Relaxed structures from a DFT study of these cases:
- a 2-atom Cu cluster on hydroxylated monoclinic HfO2(-111), with 2.3 terminal OH and 2.3 bridging OH per nm²
- a single Cu adatom on hydroxylated monoclinic HfO2(-111), with 2.3 terminal OH and 2.3 bridging OH per nm²
- a 3-atom Cu cluster on hydroxylated monoclinic HfO2(-111), with 2.3 terminal OH and 2.3 bridging OH per nm²
- a 4-atom Cu cluster on hydroxylated monoclinic HfO2(-111), with 2.3 terminal OH and 2.3 bridging OH per nm²
- a 5-atom Cu cluster on hydroxylated monoclinic HfO2(-111), with 2.3 terminal OH and 2.3 bridging OH per nm²
- a 6-atom Cu cluster on hydroxylated monoclinic HfO2(-111), with 2.3 terminal OH and 2.3 bridging OH per nm²

They can include metastable forms and reference structures, such as a clean host or a free molecule. Learned potentials proposed many of the starting structures, and made any amorphous part.

A slab (Cu3H12Hf36O78, net moment 1 μB), relaxed in r2SCAN+rVV10 with the first 45 atoms held:
129
Lattice="11.8704 0 0 -4.9449 11.0328 0 0 0 29.8" pbc="T T F"
H 5.752 0.768 2.002
H 0.146 4.445 2.002
H 6.412 8.123 2.002
O 6.536 0.736 2.554
O 0.931 4.414 2.554
O 7.197 8.091 2.554
H 7.313 2.318 2.788
H 1.708 5.995 2.788
H -3.897 9.673 2.788
O 7.826 3.063 3.194
O 2.221 6.74 3.194
O -3.384 10.418 3.194
O 10.59 0.437 3.717
O 4.985 4.115 3.717
O -0.62 7.792 3.717
O 4.18 0.523 3.891
O -1.425 4.201 3.891
O 4.84 7.878 3.891
O 1.743 1.993 4.308
Hf 9.5 2.306 4.263
O 8.008 5.67 4.308
Hf 3.895 5.984 4.263
O 2.403 9.348 4.308
Hf -1.71 9.662 4.263
Hf 6.26 0.164 4.484
O 8.253 0.694 4.527
Hf 3.756 2.563 4.467
Hf 0.655 3.842 4.484
O 2.648 4.372 4.527
Hf -1.849 6.241 4.467
Hf 6.92 7.519 4.484
O -2.957 8.05 4.527
Hf 4.416 9.918 4.467
Hf 0.508 0.409 4.787
Hf 6.773 4.087 4.787
Hf 1.168 7.764 4.787
O 5.818 2.115 5.187
O 0.212 5.793 5.187
O 6.478 9.47 5.187
O -0.556 2.245 5.378
O 5.71 5.923 5.378
O 0.105 9.6 5.378
O 8.502 3.201 5.728
O 2.897 6.879 5.728
O -2.708 10.556 5.728
O 3.712 2.772 6.437
O -1.903 6.463 6.432
O 4.353 10.129 6.435
O 6.626 0.156 6.804
O 1.01 3.825 6.78
O 7.272 7.509 6.794
O 0.205 0.302 6.942
O 6.476 3.971 6.948
O 0.862 7.657 6.939
Hf 5.502 1.974 7.298
Hf -0.116 5.657 7.293
Hf 6.132 9.345 7.317
Hf -0.269 2.281 7.543
Hf 5.999 5.959 7.547
Hf 0.395 9.64 7.546
O 4.226 0.416 7.595
O -1.391 4.098 7.582
O 4.879 7.757 7.609
O 9.624 1.687 7.703
Hf 8.514 3.501 7.749
O 4.025 5.347 7.68
Hf 2.904 7.162 7.75
O -1.581 9.042 7.686
Hf -2.695 10.857 7.746
Hf 8.389 0.099 8.028
Hf 2.756 3.793 7.982
Hf -2.851 7.479 7.983
O 1.778 1.8 8.342
O 8.041 5.487 8.347
O 2.419 9.14 8.361
O 1.623 5.62 8.491
O -3.968 9.315 8.514
O 7.236 1.949 8.555
O 4.557 2.969 8.871
O -1.068 6.679 8.851
O 5.178 10.309 8.86
O -0.243 2.632 9.55
O 5.992 6.208 9.582
O 0.376 9.936 9.585
O 8.8 3.573 9.909
O 3.192 7.16 9.898
O -2.37 10.89 9.908
O 2.44 3.677 10.081
O -3.184 7.357 10.101
O 3.067 11.001 10.145
Hf 1.47 1.707 10.486
Hf 7.744 5.374 10.501
Hf 2.133 9.014 10.494
O -0.008 5.101 10.748
O 0.24 0.128 10.831
Hf 7.617 1.956 10.776
Hf 4.496 3.224 10.827
Hf 1.984 5.605 10.81
Hf -1.115 6.904 10.814
O 6.276 8.73 10.774
Hf -3.623 9.327 10.757
O 5.629 1.409 10.92
Hf 5.139 10.548 10.939
Hf -1.248 3.503 11.029
O 6.523 3.78 11.021
Hf 4.994 7.143 11.041
O 0.889 7.46 10.986
Hf -0.601 10.829 11.057
O 9.683 1.622 11.273
O 4.069 5.242 11.424
O -1.594 8.944 11.446
O 3.886 8.918 11.538
O 3.256 1.672 11.564
O -2.341 5.365 11.577
O 0.414 2.714 12.079
O 6.68 6.376 12.124
O 1.073 10.01 12.123
H 0.926 3.44 12.52
H 7.165 7.074 12.594
H 1.653 10.662 12.553
O 1.697 5.028 12.733
O 7.668 1.449 12.835
O -3.997 9.144 12.832
H 2.462 5.013 13.312
Cu 9.405 0.6 13.4
H -3.225 9.14 13.406
Cu 6.348 10.27 13.44
H 6.983 1.663 13.473
Cu 10.691 0.463 15.312

A slab (Cu3H12Hf36O78, net moment 1 μB), relaxed in PBEsol with the first 45 atoms held:
129
Lattice="11.8704 0 0 -4.9449 11.0328 0 0 0 29.8" pbc="T T F"
H 5.752 0.768 2.002
H 0.146 4.445 2.002
H 6.412 8.123 2.002
O 6.536 0.736 2.554
O 0.931 4.414 2.554
O 7.197 8.091 2.554
H 7.313 2.318 2.788
H 1.708 5.995 2.788
H -3.897 9.673 2.788
O 7.826 3.063 3.194
O 2.221 6.74 3.194
O -3.384 10.418 3.194
O 10.59 0.437 3.717
O 4.985 4.115 3.717
O -0.62 7.792 3.717
O 4.18 0.523 3.891
O -1.425 4.201 3.891
O 4.84 7.878 3.891
O 1.743 1.993 4.308
Hf 9.5 2.306 4.263
O 8.008 5.67 4.308
Hf 3.895 5.984 4.263
O 2.403 9.348 4.308
Hf -1.71 9.662 4.263
Hf 6.26 0.164 4.484
O 8.253 0.694 4.527
Hf 3.756 2.563 4.467
Hf 0.655 3.842 4.484
O 2.648 4.372 4.527
Hf -1.849 6.241 4.467
Hf 6.92 7.519 4.484
O -2.957 8.05 4.527
Hf 4.416 9.918 4.467
Hf 0.508 0.409 4.787
Hf 6.773 4.087 4.787
Hf 1.168 7.764 4.787
O 5.818 2.115 5.187
O 0.212 5.793 5.187
O 6.478 9.47 5.187
O -0.556 2.245 5.378
O 5.71 5.923 5.378
O 0.105 9.6 5.378
O 8.502 3.201 5.728
O 2.897 6.879 5.728
O -2.708 10.556 5.728
O 3.714 2.781 6.433
O -1.899 6.472 6.43
O 4.356 10.131 6.434
O 6.625 0.16 6.798
O 1.013 3.831 6.779
O 7.271 7.515 6.801
O 0.205 0.301 6.939
O 0.863 7.656 6.934
O 6.479 3.976 6.951
Hf 5.501 1.974 7.288
Hf -0.117 5.656 7.284
Hf 6.137 9.335 7.305
Hf -0.265 2.287 7.536
Hf 0.39 9.645 7.534
O 4.219 0.418 7.574
O -1.394 4.095 7.56
Hf 6.005 5.968 7.58
O 4.878 7.756 7.604
O 9.628 1.684 7.712
Hf 8.511 3.502 7.746
O 4.034 5.351 7.704
O -1.58 9.047 7.693
Hf -2.703 10.858 7.744
Hf 2.907 7.16 7.754
Hf 8.381 0.109 8.015
Hf 2.759 3.798 7.98
Hf -2.851 7.486 7.992
O 1.775 1.803 8.337
O 8.05 5.489 8.338
O 2.402 9.142 8.35
O 1.628 5.623 8.492
O -3.972 9.32 8.517
O 7.234 1.95 8.551
O -1.068 6.67 8.841
O 4.556 2.958 8.861
O 5.165 10.286 8.856
O -0.239 2.66 9.537
O 6.025 6.237 9.618
O 0.369 9.964 9.574
O 8.809 3.565 9.903
O 3.199 7.178 9.918
O -2.37 10.896 9.909
O 2.438 3.675 10.066
O -3.17 7.372 10.1
O 3.073 11.018 10.119
Hf 1.475 1.724 10.478
Hf 7.752 5.364 10.491
Hf 2.094 9.015 10.459
O 0.209 0.16 10.741
Hf 7.626 1.951 10.772
Hf 4.502 3.222 10.812
O 0.005 5.107 10.756
Hf 2.002 5.61 10.794
Hf -1.119 6.897 10.802
Hf -3.603 9.356 10.768
O 6.299 8.763 10.87
Hf 5.155 10.587 10.882
O 5.639 1.402 10.954
Hf -1.233 3.514 11.024
O 6.535 3.753 11.008
O 0.887 7.459 10.975
Hf 4.992 7.167 11.132
Hf -0.607 10.833 11.066
O 9.684 1.63 11.304
O 4.066 5.219 11.397
O -1.568 8.919 11.426
O 3.265 1.681 11.549
O 3.858 8.966 11.49
O -2.328 5.353 11.574
O 0.43 2.733 12.072
O 6.74 6.315 12.074
O 1.076 10.011 12.113
H 0.964 3.507 12.472
H 1.675 10.703 12.484
O 1.706 4.959 12.708
O -3.69 9.855 12.81
O 7.657 1.379 12.85
H 6.878 6.308 13.03
H 2.509 4.949 13.255
Cu 9.282 0.375 13.377
H 6.913 1.557 13.446
Cu 4.589 9.007 13.383
H -3.03 9.442 13.391
Cu 6.431 10.39 13.428

A slab (Cu3H12Hf36O78, net moment 1 μB), relaxed in rev-vdW-DF2 with the first 45 atoms held:
129
Lattice="11.8704 0 0 -4.9449 11.0328 0 0 0 29.8" pbc="T T F"
H 5.752 0.768 2.002
H 0.146 4.445 2.002
H 6.412 8.123 2.002
O 6.536 0.736 2.554
O 0.931 4.414 2.554
O 7.197 8.091 2.554
H 7.313 2.318 2.788
H 1.708 5.995 2.788
H -3.897 9.673 2.788
O 7.826 3.063 3.194
O 2.221 6.74 3.194
O -3.384 10.418 3.194
O 10.59 0.437 3.717
O 4.985 4.115 3.717
O -0.62 7.792 3.717
O 4.18 0.523 3.891
O -1.425 4.201 3.891
O 4.84 7.878 3.891
O 1.743 1.993 4.308
Hf 9.5 2.306 4.263
O 8.008 5.67 4.308
Hf 3.895 5.984 4.263
O 2.403 9.348 4.308
Hf -1.71 9.662 4.263
Hf 6.26 0.164 4.484
O 8.253 0.694 4.527
Hf 3.756 2.563 4.467
Hf 0.655 3.842 4.484
O 2.648 4.372 4.527
Hf -1.849 6.241 4.467
Hf 6.92 7.519 4.484
O -2.957 8.05 4.527
Hf 4.416 9.918 4.467
Hf 0.508 0.409 4.787
Hf 6.773 4.087 4.787
Hf 1.168 7.764 4.787
O 5.818 2.115 5.187
O 0.212 5.793 5.187
O 6.478 9.47 5.187
O -0.556 2.245 5.378
O 5.71 5.923 5.378
O 0.105 9.6 5.378
O 8.502 3.201 5.728
O 2.897 6.879 5.728
O -2.708 10.556 5.728
O 3.708 2.778 6.449
O -1.905 6.467 6.445
O 4.352 10.128 6.451
O 6.628 0.157 6.815
O 1.017 3.826 6.794
O 7.274 7.514 6.816
O 0.202 0.296 6.96
O 6.475 3.971 6.969
O 0.861 7.653 6.953
Hf 5.5 1.977 7.311
Hf -0.115 5.658 7.305
Hf 6.137 9.338 7.328
O 4.218 0.416 7.604
Hf -0.266 2.283 7.564
O -1.394 4.093 7.589
Hf 6.004 5.964 7.607
O 4.877 7.755 7.631
Hf 0.39 9.64 7.562
O 9.626 1.675 7.726
O 4.032 5.342 7.715
O -1.584 9.038 7.704
Hf 8.508 3.496 7.765
Hf 2.905 7.153 7.773
Hf -2.705 10.85 7.763
Hf 8.377 0.098 8.047
Hf 2.755 3.788 8.014
Hf -2.853 7.474 8.021
O 1.778 1.796 8.37
O 8.049 5.484 8.369
O 2.406 9.136 8.383
O 1.624 5.617 8.527
O 7.229 1.944 8.589
O -3.978 9.312 8.558
O 4.559 2.954 8.905
O -1.063 6.665 8.882
O 5.169 10.282 8.901
O -0.247 2.637 9.58
O 0.362 9.944 9.619
O 6.014 6.225 9.66
O 8.811 3.56 9.937
O -2.365 10.886 9.948
O 3.205 7.166 9.959
O 2.433 3.664 10.121
O -3.176 7.357 10.146
O 3.063 11.004 10.171
Hf 1.477 1.708 10.527
Hf 7.751 5.357 10.541
Hf 2.098 9.004 10.508
O 0.207 0.146 10.802
Hf 7.623 1.942 10.83
O 0.006 5.084 10.797
Hf -3.606 9.34 10.827
Hf 4.5 3.21 10.871
Hf 2 5.599 10.868
Hf -1.118 6.883 10.858
O 6.295 8.748 10.933
Hf 5.148 10.572 10.941
O 5.635 1.383 10.988
O 0.887 7.448 11.034
Hf -1.242 3.497 11.081
O 6.533 3.748 11.072
Hf -0.612 10.816 11.129
Hf 4.988 7.152 11.199
O 9.683 1.609 11.351
O 4.069 5.206 11.471
O -1.57 8.899 11.49
O 3.257 1.665 11.629
O -2.331 5.335 11.649
O 3.852 8.956 11.569
O 0.418 2.698 12.15
O 6.76 6.323 12.146
O 1.067 9.983 12.19
H 0.942 3.44 12.581
H 1.657 10.646 12.611
O 1.693 5.019 12.805
O 7.656 1.446 12.931
O -3.683 9.837 12.883
H 6.869 6.205 13.1
H 2.47 5.044 13.387
Cu 9.264 0.381 13.516
H 6.905 1.638 13.516
Cu 4.569 8.973 13.539
H -3.028 9.416 13.463
Cu 6.43 10.395 13.55

A slab (Cu3H12Hf36O78, net moment 1 μB), relaxed in PBEsol with the first 45 atoms held:
129
Lattice="11.8704 0 0 -4.9449 11.0328 0 0 0 29.8" pbc="T T F"
H 5.752 0.768 2.002
H 0.146 4.445 2.002
H 6.412 8.123 2.002
O 6.536 0.736 2.554
O 0.931 4.414 2.554
O 7.197 8.091 2.554
H 7.313 2.318 2.788
H 1.708 5.995 2.788
H -3.897 9.673 2.788
O 7.826 3.063 3.194
O 2.221 6.74 3.194
O -3.384 10.418 3.194
O 10.59 0.437 3.717
O 4.985 4.115 3.717
O -0.62 7.792 3.717
O 4.18 0.523 3.891
O -1.425 4.201 3.891
O 4.84 7.878 3.891
O 1.743 1.993 4.308
Hf 9.5 2.306 4.263
O 8.008 5.67 4.308
Hf 3.895 5.984 4.263
O 2.403 9.348 4.308
Hf -1.71 9.662 4.263
Hf 6.26 0.164 4.484
O 8.253 0.694 4.527
Hf 3.756 2.563 4.467
Hf 0.655 3.842 4.484
O 2.648 4.372 4.527
Hf -1.849 6.241 4.467
Hf 6.92 7.519 4.484
O -2.957 8.05 4.527
Hf 4.416 9.918 4.467
Hf 0.508 0.409 4.787
Hf 6.773 4.087 4.787
Hf 1.168 7.764 4.787
O 5.818 2.115 5.187
O 0.212 5.793 5.187
O 6.478 9.47 5.187
O -0.556 2.245 5.378
O 5.71 5.923 5.378
O 0.105 9.6 5.378
O 8.502 3.201 5.728
O 2.897 6.879 5.728
O -2.708 10.556 5.728
O 3.714 2.775 6.436
O -1.902 6.468 6.431
O 4.353 10.132 6.434
O 6.627 0.16 6.805
O 1.01 3.829 6.78
O 7.272 7.513 6.795
O 0.209 0.303 6.939
O 6.48 3.972 6.946
O 0.866 7.658 6.936
Hf 5.502 1.971 7.291
Hf -0.117 5.655 7.286
Hf 6.13 9.343 7.311
Hf -0.265 2.285 7.54
Hf 6.003 5.963 7.546
Hf 0.399 9.645 7.543
O 4.222 0.417 7.585
O -1.394 4.098 7.574
O 4.876 7.757 7.601
O 9.626 1.691 7.709
O 4.027 5.351 7.686
Hf 2.901 7.163 7.749
O -1.578 9.046 7.693
Hf -2.7 10.858 7.747
Hf 8.51 3.501 7.751
Hf 8.392 0.104 8.031
Hf 2.759 3.798 7.983
Hf -2.85 7.485 7.986
O 1.772 1.804 8.344
O 8.036 5.489 8.351
O 2.413 9.143 8.362
O 1.622 5.62 8.493
O -3.969 9.315 8.514
O 7.236 1.949 8.559
O -1.068 6.676 8.847
O 4.56 2.969 8.865
O 5.179 10.31 8.854
O -0.246 2.643 9.546
O 5.991 6.216 9.58
O 0.376 9.949 9.58
O 8.796 3.573 9.913
O 3.19 7.164 9.898
O -2.376 10.893 9.909
O 2.446 3.683 10.074
O -3.18 7.362 10.098
O 3.073 11.006 10.14
Hf 1.466 1.714 10.489
Hf 7.742 5.377 10.503
Hf 2.13 9.019 10.493
O 0.241 0.133 10.845
Hf 7.622 1.958 10.775
Hf 4.496 3.225 10.819
O -0.006 5.114 10.758
Hf 1.988 5.612 10.798
Hf -1.118 6.906 10.808
O 6.274 8.738 10.765
Hf -3.623 9.333 10.752
O 5.63 1.42 10.93
Hf 5.138 10.548 10.935
Hf -1.242 3.506 11.032
O 6.525 3.782 11.033
Hf 4.997 7.146 11.041
O 0.89 7.464 10.993
Hf -0.598 10.833 11.055
O 9.683 1.628 11.289
O 4.066 5.248 11.428
O 3.888 8.923 11.529
O -1.598 8.953 11.453
O 3.26 1.678 11.552
O -2.338 5.37 11.568
O 0.428 2.741 12.067
O 6.69 6.397 12.115
O 1.082 10.029 12.111
H 0.956 3.514 12.477
H 7.175 7.141 12.547
H 1.676 10.723 12.494
O 1.701 4.957 12.709
O 7.658 1.342 12.818
O -4.019 9.06 12.82
H 2.497 4.912 13.263
Cu 9.402 0.527 13.386
H -3.228 9.062 13.388
Cu 6.344 10.196 13.423
H 6.982 1.581 13.472
Cu 10.649 0.328 15.323

A slab (Cu3H12Hf36O78, net moment 1 μB), relaxed in rev-vdW-DF2 with the first 45 atoms held:
129
Lattice="11.8704 0 0 -4.9449 11.0328 0 0 0 29.8" pbc="T T F"
H 5.752 0.768 2.002
H 0.146 4.445 2.002
H 6.412 8.123 2.002
O 6.536 0.736 2.554
O 0.931 4.414 2.554
O 7.197 8.091 2.554
H 7.313 2.318 2.788
H 1.708 5.995 2.788
H -3.897 9.673 2.788
O 7.826 3.063 3.194
O 2.221 6.74 3.194
O -3.384 10.418 3.194
O 10.59 0.437 3.717
O 4.985 4.115 3.717
O -0.62 7.792 3.717
O 4.18 0.523 3.891
O -1.425 4.201 3.891
O 4.84 7.878 3.891
O 1.743 1.993 4.308
Hf 9.5 2.306 4.263
O 8.008 5.67 4.308
Hf 3.895 5.984 4.263
O 2.403 9.348 4.308
Hf -1.71 9.662 4.263
Hf 6.26 0.164 4.484
O 8.253 0.694 4.527
Hf 3.756 2.563 4.467
Hf 0.655 3.842 4.484
O 2.648 4.372 4.527
Hf -1.849 6.241 4.467
Hf 6.92 7.519 4.484
O -2.957 8.05 4.527
Hf 4.416 9.918 4.467
Hf 0.508 0.409 4.787
Hf 6.773 4.087 4.787
Hf 1.168 7.764 4.787
O 5.818 2.115 5.187
O 0.212 5.793 5.187
O 6.478 9.47 5.187
O -0.556 2.245 5.378
O 5.71 5.923 5.378
O 0.105 9.6 5.378
O 8.502 3.201 5.728
O 2.897 6.879 5.728
O -2.708 10.556 5.728
O -1.908 6.463 6.446
O 3.707 2.771 6.451
O 4.348 10.129 6.451
O 6.63 0.156 6.822
O 1.014 3.825 6.795
O 7.275 7.51 6.811
O 0.204 0.298 6.959
O 6.476 3.967 6.965
O 0.863 7.654 6.955
Hf 5.502 1.973 7.314
Hf -0.117 5.657 7.308
Hf 6.13 9.345 7.335
O 4.222 0.414 7.618
Hf -0.267 2.281 7.567
O -1.395 4.096 7.603
Hf 6.001 5.959 7.572
O 4.875 7.754 7.63
Hf 0.398 9.64 7.57
O 9.623 1.681 7.722
O 4.025 5.341 7.698
O -1.582 9.036 7.702
Hf 8.508 3.493 7.769
Hf 2.898 7.155 7.769
Hf -2.702 10.849 7.765
Hf 2.755 3.787 8.016
Hf -2.853 7.473 8.015
Hf 8.389 0.092 8.064
O 1.775 1.796 8.378
O 8.037 5.483 8.381
O 2.416 9.136 8.396
O 1.618 5.614 8.528
O 7.232 1.942 8.594
O -3.973 9.308 8.553
O 4.561 2.965 8.908
O -1.064 6.673 8.889
O 5.182 10.302 8.903
O -0.253 2.622 9.59
O 5.983 6.201 9.623
O 0.367 9.925 9.625
O 8.8 3.566 9.948
O 3.194 7.153 9.938
O -2.372 10.883 9.947
O 2.438 3.67 10.129
O -3.186 7.348 10.147
O 3.066 10.991 10.197
Hf 1.467 1.699 10.536
Hf 7.742 5.365 10.55
Hf 2.131 9.005 10.542
Hf 7.618 1.948 10.834
O -0.007 5.092 10.798
O 6.272 8.722 10.829
Hf -3.625 9.319 10.816
O 0.236 0.121 10.904
Hf 4.493 3.212 10.877
Hf 1.985 5.599 10.871
Hf -1.119 6.894 10.864
O 5.627 1.398 10.964
Hf 5.134 10.537 11.003
Hf -1.25 3.492 11.09
O 6.521 3.773 11.086
Hf 4.992 7.13 11.105
O 0.888 7.453 11.051
Hf -0.605 10.816 11.116
O 9.681 1.611 11.339
O 4.065 5.232 11.496
O -1.598 8.935 11.515
O 3.252 1.661 11.633
O -2.345 5.354 11.645
O 3.879 8.905 11.613
O 0.417 2.707 12.144
O 6.684 6.365 12.191
O 1.073 10 12.188
H 0.934 3.447 12.587
H 1.655 10.663 12.621
H 7.177 7.073 12.662
O 1.689 5.012 12.805
O 7.649 1.427 12.906
O -4 9.091 12.902
H 2.461 4.996 13.393
Cu 9.37 0.545 13.523
H 6.964 1.681 13.546
H -3.215 9.092 13.476
Cu 6.331 10.216 13.546
Cu 10.685 0.426 15.464

A slab (Cu4H12Hf36O78), relaxed in r2SCAN+rVV10 with the first 45 atoms held:
130
Lattice="11.8704 0 0 -4.9449 11.0328 0 0 0 29.8" pbc="T T F"
H 5.752 0.768 2.002
H 0.146 4.445 2.002
H 6.412 8.123 2.002
O 6.536 0.736 2.554
O 0.931 4.414 2.554
O 7.197 8.091 2.554
H 7.313 2.318 2.788
H 1.708 5.995 2.788
H -3.897 9.673 2.788
O 7.826 3.063 3.194
O 2.221 6.74 3.194
O -3.384 10.418 3.194
O 10.59 0.437 3.717
O 4.985 4.115 3.717
O -0.62 7.792 3.717
O 4.18 0.523 3.891
O -1.425 4.201 3.891
O 4.84 7.878 3.891
O 1.743 1.993 4.308
Hf 9.5 2.306 4.263
O 8.008 5.67 4.308
Hf 3.895 5.984 4.263
O 2.403 9.348 4.308
Hf -1.71 9.662 4.263
Hf 6.26 0.164 4.484
O 8.253 0.694 4.527
Hf 3.756 2.563 4.467
Hf 0.655 3.842 4.484
O 2.648 4.372 4.527
Hf -1.849 6.241 4.467
Hf 6.92 7.519 4.484
O -2.957 8.05 4.527
Hf 4.416 9.918 4.467
Hf 0.508 0.409 4.787
Hf 6.773 4.087 4.787
Hf 1.168 7.764 4.787
O 5.818 2.115 5.187
O 0.212 5.793 5.187
O 6.478 9.47 5.187
O -0.556 2.245 5.378
O 5.71 5.923 5.378
O 0.105 9.6 5.378
O 8.502 3.201 5.728
O 2.897 6.879 5.728
O -2.708 10.556 5.728
O 3.71 2.791 6.433
O -1.908 6.452 6.43
O 4.37 10.138 6.436
O 6.624 0.152 6.784
O 1.007 3.832 6.802
O 7.283 7.518 6.793
O 6.464 3.971 6.943
O 0.864 7.657 6.941
O 0.205 0.301 6.951
Hf 5.494 1.978 7.289
Hf -0.125 5.662 7.308
Hf 6.16 9.335 7.291
Hf 5.995 5.964 7.535
Hf 0.392 9.64 7.539
O 4.215 0.416 7.558
Hf -0.27 2.289 7.592
O -1.389 4.081 7.604
O 4.881 7.769 7.571
O 9.627 1.668 7.7
O 4.03 5.353 7.7
Hf 2.91 7.171 7.743
O -1.58 9.047 7.712
Hf -2.7 10.865 7.746
Hf 8.517 3.482 7.754
Hf 8.36 0.112 7.993
Hf 2.751 3.792 7.991
Hf -2.833 7.472 7.999
O 1.783 1.812 8.339
O 8.019 5.47 8.336
O 2.44 9.149 8.336
O 7.224 1.941 8.526
O 1.637 5.637 8.514
O -3.982 9.324 8.543
O -1.088 6.633 8.841
O 4.532 2.941 8.867
O 5.203 10.302 8.87
O 0.441 10.042 9.548
O -0.252 2.55 9.622
O 5.982 6.291 9.57
O 8.816 3.497 9.908
O 3.253 7.207 9.907
O -2.396 10.923 9.901
O 2.433 3.687 10.103
O -3.2 7.374 10.086
O 3.075 11.017 10.097
Hf 7.716 5.348 10.446
Hf 1.467 1.694 10.498
Hf 2.158 9.057 10.467
O 0.891 7.508 10.734
Hf 7.65 1.952 10.798
Hf 4.492 3.22 10.817
Hf 1.997 5.66 10.774
Hf -3.58 9.302 10.784
Hf 5.169 10.555 10.823
O 6.492 3.785 10.917
O 0.046 5.088 10.859
Hf -1.1 6.933 10.858
O 0.277 0.068 11.037
O 5.654 1.427 10.954
O 6.307 8.736 10.954
Hf -0.586 10.866 11.023
Hf 5.006 7.141 11.071
Hf -1.288 3.531 11.168
O 9.686 1.484 11.331
O -1.518 8.995 11.312
O 4.042 5.227 11.441
O -2.368 5.371 11.363
O 3.27 1.665 11.575
O 3.92 9.012 11.574
O 0.491 2.678 12.085
O 6.682 6.298 12.117
O 1.066 9.992 12.108
H 7.274 6.948 12.533
H 1.615 10.595 12.628
O 1.844 6.073 12.829
O 7.577 1.738 12.9
O -3.543 8.7 12.858
H 0.468 2.447 13.016
H 6.742 1.983 13.311
Cu 9.069 2.997 13.344
H 2.496 5.679 13.414
Cu 0.046 6.515 13.433
Cu -2.025 7.535 13.424
H 7.572 8.869 13.428
Cu -1.818 5.079 13.544

A slab (Cu4H12Hf36O78), relaxed in r2SCAN+rVV10 with the first 45 atoms held:
130
Lattice="11.8704 0 0 -4.9449 11.0328 0 0 0 29.8" pbc="T T F"
H 5.752 0.768 2.002
H 0.146 4.445 2.002
H 6.412 8.123 2.002
O 6.536 0.736 2.554
O 0.931 4.414 2.554
O 7.197 8.091 2.554
H 7.313 2.318 2.788
H 1.708 5.995 2.788
H -3.897 9.673 2.788
O 7.826 3.063 3.194
O 2.221 6.74 3.194
O -3.384 10.418 3.194
O 10.59 0.437 3.717
O 4.985 4.115 3.717
O -0.62 7.792 3.717
O 4.18 0.523 3.891
O -1.425 4.201 3.891
O 4.84 7.878 3.891
O 1.743 1.993 4.308
Hf 9.5 2.306 4.263
O 8.008 5.67 4.308
Hf 3.895 5.984 4.263
O 2.403 9.348 4.308
Hf -1.71 9.662 4.263
Hf 6.26 0.164 4.484
O 8.253 0.694 4.527
Hf 3.756 2.563 4.467
Hf 0.655 3.842 4.484
O 2.648 4.372 4.527
Hf -1.849 6.241 4.467
Hf 6.92 7.519 4.484
O -2.957 8.05 4.527
Hf 4.416 9.918 4.467
Hf 0.508 0.409 4.787
Hf 6.773 4.087 4.787
Hf 1.168 7.764 4.787
O 5.818 2.115 5.187
O 0.212 5.793 5.187
O 6.478 9.47 5.187
O -0.556 2.245 5.378
O 5.71 5.923 5.378
O 0.105 9.6 5.378
O 8.502 3.201 5.728
O 2.897 6.879 5.728
O -2.708 10.556 5.728
O 3.697 2.773 6.429
O -1.898 6.464 6.438
O 4.37 10.148 6.433
O 6.611 0.153 6.803
O 1.015 3.84 6.793
O 7.284 7.505 6.782
O 0.197 0.292 6.944
O 6.469 3.979 6.941
O 0.864 7.656 6.952
Hf 5.479 1.979 7.304
Hf -0.112 5.658 7.293
Hf 6.155 9.33 7.289
Hf -0.272 2.284 7.534
Hf 5.995 5.963 7.535
O 4.87 7.77 7.545
O 4.214 0.402 7.602
O -1.388 4.09 7.567
Hf 0.387 9.644 7.594
O 9.633 1.672 7.706
Hf 8.513 3.493 7.743
O 4.024 5.367 7.719
Hf 2.902 7.188 7.744
O -1.584 9.02 7.704
Hf -2.697 10.832 7.759
Hf 8.355 0.111 7.991
Hf 2.768 3.793 7.996
Hf -2.854 7.468 8
O 1.751 1.787 8.334
O 8.043 5.47 8.339
O 2.439 9.164 8.34
O 7.239 1.958 8.515
O 1.619 5.645 8.541
O -3.988 9.29 8.524
O 4.514 2.948 8.838
O -1.067 6.62 8.877
O 5.187 10.279 8.87
O 6.063 6.402 9.534
O -0.283 2.621 9.568
O 0.41 9.918 9.623
O 8.853 3.532 9.905
O 3.205 7.242 9.899
O -2.397 10.848 9.918
O 8.037 0.011 10.101
O 2.402 3.694 10.08
O -3.195 7.338 10.113
Hf 1.446 1.667 10.442
Hf 7.765 5.386 10.467
Hf 2.122 9.049 10.499
O 6.493 3.828 10.721
Hf 7.604 1.981 10.765
Hf 4.501 3.25 10.845
Hf 2.018 5.621 10.778
Hf -1.1 6.878 10.832
Hf -3.562 9.303 10.829
Hf 5.152 10.569 10.82
O 0.218 0.109 10.895
O 5.652 1.412 10.882
O 0.041 5.059 10.965
Hf 5.012 7.189 11.009
O 0.935 7.423 11.033
O 6.322 8.768 10.988
Hf -1.262 3.462 11.071
Hf -0.631 10.884 11.177
O 4.076 5.309 11.3
O -1.513 8.841 11.33
O 9.645 1.546 11.435
O 3.233 1.696 11.368
O -2.345 5.321 11.569
O 3.925 9.021 11.569
O 0.413 2.612 12.116
O 6.585 6.238 12.116
O 1.151 10.031 12.09
H 1.007 3.256 12.537
H 6.29 5.503 12.677
O 7.484 2.454 12.82
O 2.071 5.03 12.859
O -3.585 9.215 12.908
H 1.122 9.787 13.018
H 8.134 2.053 13.405
Cu 5.69 2.882 13.423
Cu 3.619 3.909 13.411
H 1.312 5.184 13.429
H 7.441 9.274 13.363
Cu -2.123 10.435 13.384
Cu 3.822 1.465 13.546
